Relaxed structures from a DFT study of PH3 adsorbed on hydroxylated β-Ga2O3(010), with 5.8 terminal OH and 5.8 bridging OH per nm²

They can include metastable forms and reference structures, such as a clean host or a free molecule. Learned potentials proposed many of the starting structures, and made any amorphous part.

A slab (Ga48H35O88P), relaxed in r2SCAN+rVV10 with the first 64 atoms held:
172
Lattice="11.595 0 0 -2.9132 11.8541 0 0 0 29" pbc="T T F"
H 0.086 2.013 5
H 5.877 2.017 5.003
H 3.481 5.823 5.08
H 9.279 5.826 5.08
H 0.776 6.104 5.14
H 6.575 6.106 5.142
H 3.143 9.469 5.338
H 8.938 9.467 5.337
O 2.661 6.245 5.365
O 8.458 6.245 5.366
O -0.102 5.953 5.536
O 5.697 5.956 5.538
O 2.764 10.25 5.752
O 8.56 10.249 5.751
O -0.211 1.915 5.909
O 5.583 1.913 5.912
H -0.789 7.461 6.334
H 5.008 7.463 6.335
H 4.661 0.448 6.402
H 10.461 0.448 6.402
H -1.98 11.414 6.382
H 3.818 11.414 6.382
H 4.384 3.201 6.571
H 10.173 3.206 6.567
Ga 0.117 4.928 7.009
Ga 5.914 4.929 7.009
Ga 2.827 6.977 6.999
Ga 8.624 6.977 7
O 1.466 0.061 7.066
O 7.263 0.061 7.067
O -1.32 7.886 7.054
O 4.476 7.888 7.054
O 1.3 11.826 7.138
O 7.098 11.827 7.137
O 1.547 3.789 7.156
O 7.344 3.789 7.156
O 4.306 3.982 7.152
O 10.102 3.982 7.155
O 1.374 8.075 7.207
O 7.172 8.075 7.207
Ga 1.709 9.922 7.244
Ga 7.506 9.922 7.244
Ga 1.116 1.959 7.26
Ga 6.912 1.959 7.261
Ga 2.921 4.041 8.534
Ga 8.717 4.042 8.535
Ga 4.236 1.048 8.644
Ga 10.034 1.049 8.644
O 2.686 2.036 8.598
O 8.483 2.036 8.598
O 0.06 5.902 8.586
O 5.857 5.903 8.587
O 2.857 5.961 8.554
O 8.654 5.961 8.554
Ga -0.029 7.827 8.558
Ga 5.768 7.827 8.558
O 0.17 9.835 8.603
O 5.967 9.835 8.604
Ga -1.381 10.825 8.586
Ga 4.416 10.825 8.587
O 2.834 9.941 8.747
O 8.632 9.941 8.747
O 0.025 1.931 8.768
O 5.823 1.93 8.769
O 9.947 3.979 10.047
O -1.295 7.88 10.038
O 4.504 7.878 10.04
O 1.543 3.848 10.138
O 7.337 3.849 10.132
O 4.146 3.98 10.059
Ga -0.034 4.835 10.066
Ga 5.758 4.839 10.071
Ga 2.897 7 10.074
Ga 8.694 7.003 10.072
O 1.329 8.011 10.137
O 7.127 8.013 10.137
O 4.276 0.046 10.186
O 10.072 0.05 10.188
Ga 1.331 1.873 10.219
Ga 7.126 1.869 10.22
Ga 1.549 9.99 10.21
Ga 7.346 9.994 10.21
O -1.399 11.816 10.155
O 4.394 11.815 10.157
Ga 2.989 4.044 11.59
Ga 8.775 4.044 11.556
O 0.044 5.901 11.566
O 5.837 5.897 11.575
O 2.811 5.963 11.596
O 8.608 5.96 11.591
Ga -0.127 7.817 11.561
Ga 5.673 7.817 11.563
O 0.091 9.796 11.645
O 5.891 9.801 11.642
Ga 4.353 1.065 11.727
Ga 10.152 1.069 11.73
O 0.174 1.924 11.741
O 5.965 1.931 11.741
O 2.777 2.06 11.66
O 8.571 2.062 11.659
O 2.711 9.93 11.74
O 8.508 9.942 11.74
Ga -1.475 10.813 11.71
Ga 4.32 10.807 11.709
O 10.079 4.011 12.999
O -1.414 7.845 13.018
O 4.388 7.862 13.018
O 4.252 4.023 13.056
Ga 0.077 4.888 13.081
Ga 5.849 4.887 13.098
Ga 2.81 6.963 13.137
Ga 8.595 6.96 13.133
O 4.271 0.016 13.236
O 10.061 0.029 13.248
O 1.628 3.909 13.188
O 7.419 3.911 13.175
O 1.246 7.942 13.162
O 7.047 7.953 13.151
Ga 1.447 9.95 13.225
Ga 7.244 9.959 13.222
Ga 1.423 1.895 13.254
Ga 7.201 1.892 13.257
O -1.437 11.825 13.262
O 4.36 11.823 13.258
Ga 8.982 3.995 14.5
Ga -0.293 7.852 14.523
Ga 5.509 7.858 14.526
O 0.016 1.968 14.626
O 2.803 2.138 14.617
O 8.579 2.16 14.628
Ga 3.151 4.004 14.611
O 0.105 5.949 14.607
O 5.928 5.977 14.598
O 0.045 9.698 14.585
O 5.849 9.703 14.585
O 5.835 1.942 14.651
O 2.887 5.929 14.688
O 8.66 5.895 14.674
O 2.744 9.886 14.738
O 8.543 9.88 14.731
Ga 4.227 1.004 14.8
Ga 10.006 1.02 14.811
Ga -1.404 10.8 14.806
Ga 4.395 10.798 14.802
H -0.074 2.772 15.166
H 5.706 2.769 15.166
H -0.381 5.485 15.325
H 5.488 5.472 15.324
H 3.423 6.446 15.362
H 9.193 6.394 15.357
H 2.209 10.297 15.459
H 8.008 10.278 15.455
O 4.657 4.036 15.809
O 10.292 4.045 15.877
O -1.325 7.516 16.033
O 4.474 7.538 16.039
O 10.24 0.019 16.297
O 1.507 11.84 16.281
H -1.709 8.299 16.439
H 4.086 8.325 16.433
O -1.282 11.535 16.445
O 4.564 11.523 16.44
H 0.771 0.023 16.724
H 6.667 0.117 16.713
H 4.468 3.974 16.748
H 0.63 11.686 16.672
H 6.449 11.702 16.683
H 9.955 3.956 16.772
P 1.628 3.926 17
H 0.81 2.836 17.367
H 0.872 4.953 17.608
H 2.546 3.768 18.068

A slab (Ga48H35O88P), relaxed in r2SCAN+rVV10 with the first 64 atoms held:
172
Lattice="11.595 0 0 -2.9132 11.8541 0 0 0 29" pbc="T T F"
H 0.086 2.013 5
H 5.877 2.017 5.003
H 3.481 5.823 5.08
H 9.279 5.826 5.08
H 0.776 6.104 5.14
H 6.575 6.106 5.142
H 3.143 9.469 5.338
H 8.938 9.467 5.337
O 2.661 6.245 5.365
O 8.458 6.245 5.366
O -0.102 5.953 5.536
O 5.697 5.956 5.538
O 2.764 10.25 5.752
O 8.56 10.249 5.751
O -0.211 1.915 5.909
O 5.583 1.913 5.912
H -0.789 7.461 6.334
H 5.008 7.463 6.335
H 4.661 0.448 6.402
H 10.461 0.448 6.402
H -1.98 11.414 6.382
H 3.818 11.414 6.382
H 4.384 3.201 6.571
H 10.173 3.206 6.567
Ga 0.117 4.928 7.009
Ga 5.914 4.929 7.009
Ga 2.827 6.977 6.999
Ga 8.624 6.977 7
O 1.466 0.061 7.066
O 7.263 0.061 7.067
O -1.32 7.886 7.054
O 4.476 7.888 7.054
O 1.3 11.826 7.138
O 7.098 11.827 7.137
O 1.547 3.789 7.156
O 7.344 3.789 7.156
O 4.306 3.982 7.152
O 10.102 3.982 7.155
O 1.374 8.075 7.207
O 7.172 8.075 7.207
Ga 1.709 9.922 7.244
Ga 7.506 9.922 7.244
Ga 1.116 1.959 7.26
Ga 6.912 1.959 7.261
Ga 2.921 4.041 8.534
Ga 8.717 4.042 8.535
Ga 4.236 1.048 8.644
Ga 10.034 1.049 8.644
O 2.686 2.036 8.598
O 8.483 2.036 8.598
O 0.06 5.902 8.586
O 5.857 5.903 8.587
O 2.857 5.961 8.554
O 8.654 5.961 8.554
Ga -0.029 7.827 8.558
Ga 5.768 7.827 8.558
O 0.17 9.835 8.603
O 5.967 9.835 8.604
Ga -1.381 10.825 8.586
Ga 4.416 10.825 8.587
O 2.834 9.941 8.747
O 8.632 9.941 8.747
O 0.025 1.931 8.768
O 5.823 1.93 8.769
O 9.947 3.979 10.048
O -1.294 7.88 10.039
O 4.504 7.878 10.04
O 1.543 3.848 10.138
O 7.337 3.849 10.132
O 4.146 3.98 10.059
Ga -0.033 4.835 10.066
Ga 5.758 4.839 10.071
Ga 2.897 7 10.075
Ga 8.694 7.002 10.072
O 1.329 8.011 10.137
O 7.127 8.013 10.138
O 4.277 0.046 10.187
O 10.072 0.05 10.188
Ga 1.331 1.873 10.22
Ga 7.126 1.869 10.22
Ga 1.55 9.99 10.211
Ga 7.347 9.994 10.211
O -1.399 11.816 10.156
O 4.394 11.815 10.158
Ga 2.99 4.044 11.59
Ga 8.775 4.044 11.557
O 0.045 5.901 11.567
O 5.838 5.897 11.576
O 2.812 5.963 11.597
O 8.608 5.96 11.592
Ga -0.127 7.817 11.562
Ga 5.673 7.817 11.564
O 0.092 9.796 11.645
O 5.891 9.801 11.643
Ga 4.353 1.064 11.728
Ga 10.152 1.069 11.731
O 0.175 1.923 11.742
O 5.965 1.931 11.741
O 2.777 2.06 11.66
O 8.571 2.062 11.66
O 2.711 9.93 11.74
O 8.509 9.942 11.74
Ga -1.474 10.813 11.71
Ga 4.32 10.808 11.71
O 10.08 4.01 13.001
O -1.413 7.845 13.02
O 4.388 7.861 13.019
O 4.253 4.023 13.057
Ga 0.077 4.888 13.082
Ga 5.85 4.887 13.099
Ga 2.81 6.962 13.138
Ga 8.595 6.96 13.134
O 4.272 0.016 13.237
O 10.062 0.029 13.249
O 1.628 3.909 13.187
O 7.42 3.911 13.176
O 1.247 7.942 13.163
O 7.047 7.953 13.152
Ga 1.448 9.95 13.226
Ga 7.245 9.959 13.223
Ga 1.424 1.895 13.254
Ga 7.202 1.893 13.258
O -1.435 11.825 13.262
O 4.361 11.824 13.259
Ga 8.983 3.995 14.502
Ga -0.291 7.852 14.524
Ga 5.51 7.858 14.527
O 0.017 1.967 14.626
O 2.803 2.138 14.618
O 8.58 2.16 14.628
Ga 3.151 4.004 14.61
O 0.105 5.949 14.607
O 5.929 5.976 14.6
O 0.046 9.698 14.585
O 5.85 9.702 14.586
O 5.835 1.943 14.652
O 2.886 5.929 14.69
O 8.66 5.895 14.675
O 2.744 9.887 14.74
O 8.544 9.881 14.732
Ga 4.227 1.006 14.801
Ga 10.006 1.02 14.812
Ga -1.403 10.8 14.807
Ga 4.395 10.798 14.803
H -0.066 2.769 15.169
H 5.708 2.77 15.168
H -0.38 5.485 15.325
H 5.487 5.472 15.325
H 3.423 6.445 15.363
H 9.195 6.394 15.358
H 2.21 10.299 15.46
H 8.008 10.282 15.455
O 4.654 4.036 15.811
O 10.291 4.045 15.88
O -1.323 7.516 16.034
O 4.474 7.537 16.04
O 10.242 0.018 16.297
O 1.509 11.841 16.282
H -1.709 8.298 16.438
H 4.085 8.324 16.433
O -1.279 11.533 16.447
O 4.566 11.523 16.441
H 0.775 0.021 16.727
H 6.67 0.117 16.714
H 4.462 3.978 16.749
H 0.632 11.687 16.674
H 6.452 11.701 16.685
H 9.951 3.967 16.776
P 1.622 3.931 17.008
H 0.799 2.847 17.382
H 0.872 4.962 17.616
H 2.543 3.772 18.073

A slab (Ga48H35O88P), relaxed in r2SCAN+rVV10 with the first 64 atoms held:
172
Lattice="11.595 0 0 -2.9132 11.8541 0 0 0 29" pbc="T T F"
H 0.086 2.013 5
H 5.877 2.017 5.003
H 3.481 5.823 5.08
H 9.279 5.826 5.08
H 0.776 6.104 5.14
H 6.575 6.106 5.142
H 3.143 9.469 5.338
H 8.938 9.467 5.337
O 2.661 6.245 5.365
O 8.458 6.245 5.366
O -0.102 5.953 5.536
O 5.697 5.956 5.538
O 2.764 10.25 5.752
O 8.56 10.249 5.751
O -0.211 1.915 5.909
O 5.583 1.913 5.912
H -0.789 7.461 6.334
H 5.008 7.463 6.335
H 4.661 0.448 6.402
H 10.461 0.448 6.402
H -1.98 11.414 6.382
H 3.818 11.414 6.382
H 4.384 3.201 6.571
H 10.173 3.206 6.567
Ga 0.117 4.928 7.009
Ga 5.914 4.929 7.009
Ga 2.827 6.977 6.999
Ga 8.624 6.977 7
O 1.466 0.061 7.066
O 7.263 0.061 7.067
O -1.32 7.886 7.054
O 4.476 7.888 7.054
O 1.3 11.826 7.138
O 7.098 11.827 7.137
O 1.547 3.789 7.156
O 7.344 3.789 7.156
O 4.306 3.982 7.152
O 10.102 3.982 7.155
O 1.374 8.075 7.207
O 7.172 8.075 7.207
Ga 1.709 9.922 7.244
Ga 7.506 9.922 7.244
Ga 1.116 1.959 7.26
Ga 6.912 1.959 7.261
Ga 2.921 4.041 8.534
Ga 8.717 4.042 8.535
Ga 4.236 1.048 8.644
Ga 10.034 1.049 8.644
O 2.686 2.036 8.598
O 8.483 2.036 8.598
O 0.06 5.902 8.586
O 5.857 5.903 8.587
O 2.857 5.961 8.554
O 8.654 5.961 8.554
Ga -0.029 7.827 8.558
Ga 5.768 7.827 8.558
O 0.17 9.835 8.603
O 5.967 9.835 8.604
Ga -1.381 10.825 8.586
Ga 4.416 10.825 8.587
O 2.834 9.941 8.747
O 8.632 9.941 8.747
O 0.025 1.931 8.768
O 5.823 1.93 8.769
O 9.947 3.979 10.047
O -1.294 7.88 10.039
O 4.504 7.878 10.04
O 1.543 3.848 10.138
O 7.337 3.849 10.132
O 4.146 3.98 10.059
Ga -0.034 4.835 10.066
Ga 5.758 4.839 10.071
Ga 2.897 7 10.074
Ga 8.694 7.003 10.072
O 1.329 8.012 10.137
O 7.127 8.013 10.138
O 4.277 0.046 10.187
O 10.072 0.05 10.188
Ga 1.331 1.873 10.22
Ga 7.126 1.869 10.22
Ga 1.549 9.99 10.211
Ga 7.347 9.994 10.211
O -1.399 11.816 10.156
O 4.394 11.815 10.158
Ga 2.99 4.044 11.59
Ga 8.775 4.044 11.557
O 0.044 5.901 11.567
O 5.838 5.897 11.576
O 2.811 5.963 11.596
O 8.608 5.96 11.591
Ga -0.127 7.817 11.561
Ga 5.673 7.817 11.563
O 0.091 9.796 11.645
O 5.891 9.801 11.643
Ga 4.353 1.065 11.728
Ga 10.152 1.069 11.731
O 0.175 1.924 11.742
O 5.965 1.931 11.741
O 2.777 2.06 11.66
O 8.571 2.062 11.659
O 2.711 9.93 11.74
O 8.508 9.942 11.74
Ga -1.474 10.813 11.71
Ga 4.32 10.808 11.709
O 10.079 4.01 13
O -1.414 7.846 13.019
O 4.388 7.862 13.019
O 4.253 4.024 13.057
Ga 0.077 4.887 13.081
Ga 5.85 4.887 13.099
Ga 2.81 6.963 13.137
Ga 8.595 6.961 13.134
O 4.271 0.017 13.237
O 10.062 0.03 13.249
O 1.628 3.909 13.187
O 7.419 3.911 13.176
O 1.246 7.942 13.162
O 7.047 7.954 13.152
Ga 1.447 9.95 13.226
Ga 7.245 9.96 13.223
Ga 1.424 1.895 13.254
Ga 7.201 1.893 13.258
O -1.436 11.825 13.262
O 4.361 11.824 13.259
Ga 8.983 3.995 14.501
Ga -0.292 7.852 14.523
Ga 5.509 7.859 14.526
O 0.018 1.967 14.628
O 2.803 2.139 14.618
O 8.58 2.161 14.628
Ga 3.151 4.004 14.61
O 0.103 5.948 14.606
O 5.928 5.977 14.6
O 0.045 9.698 14.585
O 5.85 9.703 14.586
O 5.835 1.943 14.651
O 2.887 5.931 14.688
O 8.659 5.895 14.675
O 2.744 9.886 14.739
O 8.543 9.882 14.732
Ga 4.226 1.006 14.801
Ga 10.007 1.021 14.812
Ga -1.403 10.8 14.807
Ga 4.395 10.798 14.803
H -0.062 2.767 15.175
H 5.707 2.77 15.166
H -0.385 5.485 15.322
H 5.487 5.473 15.326
H 3.424 6.447 15.362
H 9.193 6.394 15.358
H 2.209 10.299 15.459
H 8.008 10.283 15.455
O 4.654 4.036 15.811
O 10.291 4.046 15.879
O -1.322 7.516 16.034
O 4.474 7.538 16.039
O 10.241 0.018 16.297
O 1.509 11.84 16.281
H -1.707 8.298 16.44
H 4.085 8.325 16.432
O -1.278 11.533 16.446
O 4.565 11.523 16.441
H 0.778 0.028 16.725
H 6.667 0.115 16.714
H 4.462 3.969 16.749
H 0.632 11.685 16.672
H 6.449 11.701 16.684
H 9.95 3.976 16.775
P 1.619 3.983 17.004
H 0.807 2.909 17.429
H 0.857 5.035 17.556
H 2.538 3.889 18.079

A slab (Ga48H35O88P), relaxed in r2SCAN+rVV10 with the first 64 atoms held:
172
Lattice="11.595 0 0 -2.9132 11.8541 0 0 0 29" pbc="T T F"
H 0.086 2.013 5
H 5.877 2.017 5.003
H 3.481 5.823 5.08
H 9.279 5.826 5.08
H 0.776 6.104 5.14
H 6.575 6.106 5.142
H 3.143 9.469 5.338
H 8.938 9.467 5.337
O 2.661 6.245 5.365
O 8.458 6.245 5.366
O -0.102 5.953 5.536
O 5.697 5.956 5.538
O 2.764 10.25 5.752
O 8.56 10.249 5.751
O -0.211 1.915 5.909
O 5.583 1.913 5.912
H -0.789 7.461 6.334
H 5.008 7.463 6.335
H 4.661 0.448 6.402
H 10.461 0.448 6.402
H -1.98 11.414 6.382
H 3.818 11.414 6.382
H 4.384 3.201 6.571
H 10.173 3.206 6.567
Ga 0.117 4.928 7.009
Ga 5.914 4.929 7.009
Ga 2.827 6.977 6.999
Ga 8.624 6.977 7
O 1.466 0.061 7.066
O 7.263 0.061 7.067
O -1.32 7.886 7.054
O 4.476 7.888 7.054
O 1.3 11.826 7.138
O 7.098 11.827 7.137
O 1.547 3.789 7.156
O 7.344 3.789 7.156
O 4.306 3.982 7.152
O 10.102 3.982 7.155
O 1.374 8.075 7.207
O 7.172 8.075 7.207
Ga 1.709 9.922 7.244
Ga 7.506 9.922 7.244
Ga 1.116 1.959 7.26
Ga 6.912 1.959 7.261
Ga 2.921 4.041 8.534
Ga 8.717 4.042 8.535
Ga 4.236 1.048 8.644
Ga 10.034 1.049 8.644
O 2.686 2.036 8.598
O 8.483 2.036 8.598
O 0.06 5.902 8.586
O 5.857 5.903 8.587
O 2.857 5.961 8.554
O 8.654 5.961 8.554
Ga -0.029 7.827 8.558
Ga 5.768 7.827 8.558
O 0.17 9.835 8.603
O 5.967 9.835 8.604
Ga -1.381 10.825 8.586
Ga 4.416 10.825 8.587
O 2.834 9.941 8.747
O 8.632 9.941 8.747
O 0.025 1.931 8.768
O 5.823 1.93 8.769
O 4.151 3.977 10.046
O 9.948 3.979 10.048
O -1.292 7.88 10.04
O 4.508 7.879 10.047
O 1.542 3.847 10.129
O 7.34 3.851 10.131
Ga -0.035 4.837 10.066
Ga 5.761 4.84 10.07
Ga 2.902 7.003 10.073
Ga 8.693 7.005 10.073
O 1.333 8.014 10.14
O 7.127 8.013 10.142
O 4.278 0.046 10.187
O 10.07 0.047 10.185
Ga 1.33 1.867 10.217
Ga 7.127 1.87 10.218
Ga 1.552 9.991 10.214
Ga 7.345 9.989 10.212
O -1.401 11.812 10.157
O 4.393 11.815 10.158
Ga 2.982 4.04 11.557
Ga 8.777 4.049 11.558
O 0.052 5.902 11.566
O 5.85 5.899 11.573
O 2.819 5.958 11.589
O 8.618 5.965 11.595
Ga -0.123 7.818 11.561
Ga 5.667 7.818 11.587
O 0.093 9.797 11.648
O 5.888 9.801 11.643
Ga 4.354 1.067 11.727
Ga 10.145 1.069 11.724
O 0.168 1.922 11.735
O 5.965 1.935 11.737
O 2.774 2.055 11.652
O 8.569 2.067 11.657
O 8.503 9.938 11.747
Ga -1.479 10.808 11.71
Ga 4.322 10.815 11.715
O 2.711 9.938 11.752
O 4.288 3.994 12.999
O 10.083 4.007 12.999
O -1.402 7.843 13.023
Ga 0.081 4.886 13.079
Ga 5.865 4.899 13.095
Ga 2.826 6.952 13.138
Ga 8.601 6.969 13.138
O 4.416 7.825 13.054
O 4.266 0.034 13.249
O 10.054 0.038 13.243
Ga 1.402 1.893 13.248
O 1.628 3.895 13.153
O 7.429 3.921 13.175
O 1.264 7.944 13.172
O 7.046 7.944 13.175
Ga 1.445 9.959 13.232
Ga 7.226 9.96 13.226
Ga 7.2 1.908 13.252
O -1.438 11.827 13.259
O 4.344 11.845 13.257
Ga 3.194 3.987 14.507
Ga 9 3.997 14.51
Ga -0.267 7.843 14.52
O 5.806 9.724 14.546
O 0.016 1.964 14.641
O 5.812 1.972 14.643
O 2.767 2.159 14.634
O 8.57 2.168 14.634
O 0.096 5.936 14.601
O 5.859 5.919 14.643
Ga 5.541 7.848 14.614
O 0.041 9.699 14.575
O 2.824 5.856 14.657
O 8.652 5.897 14.684
O 8.52 9.915 14.739
Ga 4.202 1.03 14.81
Ga 9.999 1.027 14.807
O 2.722 9.918 14.775
Ga -1.41 10.794 14.798
Ga 4.378 10.825 14.804
H -0.048 2.749 15.216
H 5.753 2.748 15.23
H 5.383 5.41 15.345
H -0.353 5.458 15.337
H 3.349 6.405 15.334
H 9.194 6.389 15.359
H 7.992 10.368 15.443
H 2.183 10.38 15.468
O 4.499 4.03 15.888
O 10.314 4.043 15.873
O 4.195 7.59 15.932
O -1.289 7.539 16.038
H 3.596 8.347 15.973
O 4.421 0.001 16.28
O 7.301 11.847 16.277
O -1.245 11.501 16.446
O 4.562 11.555 16.44
H -1.596 8.347 16.457
H 0.858 0.093 16.723
H 6.657 0.115 16.738
H 0.629 11.688 16.666
H 6.417 11.706 16.664
H 4.172 3.971 16.789
H 10.01 3.967 16.78
P 6.84 7.973 16.977
H 8.13 8.184 17.518
H 6.187 9.013 17.671
H 6.471 6.922 17.846

A slab (Ga48H32O88), relaxed in r2SCAN+rVV10 with the first 64 atoms held:
168
Lattice="11.595 0 0 -2.9132 11.8541 0 0 0 29" pbc="T T F"
H 0.086 2.013 5
H 5.877 2.017 5.003
H 3.481 5.823 5.08
H 9.279 5.826 5.08
H 0.776 6.104 5.14
H 6.575 6.106 5.142
H 3.143 9.469 5.338
H 8.938 9.467 5.337
O 2.661 6.245 5.365
O 8.458 6.245 5.366
O -0.102 5.953 5.536
O 5.697 5.956 5.538
O 2.764 10.25 5.752
O 8.56 10.249 5.751
O -0.211 1.915 5.909
O 5.583 1.913 5.912
H -0.789 7.461 6.334
H 5.008 7.463 6.335
H 4.661 0.448 6.402
H 10.461 0.448 6.402
H -1.98 11.414 6.382
H 3.818 11.414 6.382
H 4.384 3.201 6.571
H 10.173 3.206 6.567
Ga 0.117 4.928 7.009
Ga 5.914 4.929 7.009
Ga 2.827 6.977 6.999
Ga 8.624 6.977 7
O 1.466 0.061 7.066
O 7.263 0.061 7.067
O -1.32 7.886 7.054
O 4.476 7.888 7.054
O 1.3 11.826 7.138
O 7.098 11.827 7.137
O 1.547 3.789 7.156
O 7.344 3.789 7.156
O 4.306 3.982 7.152
O 10.102 3.982 7.155
O 1.374 8.075 7.207
O 7.172 8.075 7.207
Ga 1.709 9.922 7.244
Ga 7.506 9.922 7.244
Ga 1.116 1.959 7.26
Ga 6.912 1.959 7.261
Ga 2.921 4.041 8.534
Ga 8.717 4.042 8.535
Ga 4.236 1.048 8.644
Ga 10.034 1.049 8.644
O 2.686 2.036 8.598
O 8.483 2.036 8.598
O 0.06 5.902 8.586
O 5.857 5.903 8.587
O 2.857 5.961 8.554
O 8.654 5.961 8.554
Ga -0.029 7.827 8.558
Ga 5.768 7.827 8.558
O 0.17 9.835 8.603
O 5.967 9.835 8.604
Ga -1.381 10.825 8.586
Ga 4.416 10.825 8.587
O 2.834 9.941 8.747
O 8.632 9.941 8.747
O 0.025 1.931 8.768
O 5.823 1.93 8.769
O 4.151 3.978 10.047
O 9.948 3.978 10.047
O -1.293 7.88 10.039
O 4.504 7.88 10.039
O 1.542 3.847 10.133
O 7.339 3.847 10.133
Ga -0.035 4.837 10.068
Ga 5.763 4.838 10.068
Ga 2.897 7.002 10.073
Ga 8.695 7.002 10.073
O 1.33 8.014 10.139
O 7.128 8.015 10.139
O 4.275 0.048 10.188
O 10.073 0.048 10.188
Ga 1.329 1.868 10.22
Ga 7.128 1.868 10.22
Ga 1.55 9.992 10.213
Ga 7.347 9.993 10.213
O -1.402 11.814 10.157
O 4.396 11.813 10.158
Ga 2.984 4.041 11.56
Ga 8.782 4.042 11.561
O 0.049 5.903 11.568
O 5.847 5.903 11.568
O 2.814 5.959 11.592
O 8.612 5.959 11.591
Ga -0.127 7.819 11.564
Ga 5.67 7.819 11.564
O 0.09 9.8 11.648
O 5.887 9.799 11.648
Ga 4.354 1.064 11.732
Ga 10.151 1.064 11.732
O 0.173 1.922 11.742
O 5.97 1.922 11.742
O 2.776 2.06 11.659
O 8.574 2.06 11.659
O 2.707 9.941 11.747
O 8.504 9.941 11.746
Ga -1.478 10.813 11.714
Ga 4.319 10.814 11.715
O 4.293 4.008 13
O 10.091 4.009 13
O -1.415 7.843 13.018
O 4.382 7.842 13.018
Ga 0.083 4.894 13.087
Ga 5.88 4.894 13.087
Ga 2.798 6.955 13.138
Ga 8.596 6.955 13.137
O 1.637 3.91 13.169
O 7.435 3.91 13.169
O 1.244 7.943 13.162
O 7.042 7.943 13.162
Ga 1.442 9.957 13.232
Ga 7.24 9.957 13.232
O 4.262 0.031 13.252
O 10.06 0.031 13.252
Ga 1.409 1.896 13.259
Ga 7.207 1.896 13.259
O -1.437 11.828 13.265
O 4.36 11.828 13.266
Ga 3.212 3.994 14.514
Ga 9.01 3.994 14.514
Ga -0.3 7.849 14.529
Ga 5.498 7.849 14.528
O 0.019 1.966 14.642
O 5.817 1.967 14.641
O 2.781 2.166 14.635
O 8.579 2.167 14.635
O 0.109 5.952 14.611
O 5.906 5.952 14.611
O 0.038 9.694 14.582
O 5.836 9.694 14.582
O 2.858 5.886 14.677
O 8.655 5.886 14.676
O 2.736 9.891 14.742
O 8.533 9.891 14.742
Ga 4.208 1.023 14.817
Ga 10.005 1.023 14.818
Ga -1.409 10.798 14.809
Ga 4.389 10.798 14.81
H -0.047 2.751 15.219
H 5.749 2.753 15.216
H -0.344 5.467 15.34
H 5.453 5.468 15.342
H 3.39 6.394 15.359
H 9.187 6.396 15.358
H 2.204 10.31 15.461
H 8 10.31 15.46
O 4.535 4.043 15.866
O 10.335 4.044 15.866
O -1.359 7.517 16.019
O 4.441 7.519 16.019
O 1.516 11.849 16.284
O 7.313 11.847 16.283
H -1.749 8.296 16.424
H 4.051 8.299 16.423
O -1.244 11.529 16.443
O 4.552 11.527 16.444
H 0.845 0.086 16.731
H 6.64 0.079 16.736
H 0.641 11.69 16.68
H 6.439 11.691 16.682
H 4.237 3.976 16.777
H 10.039 3.987 16.778
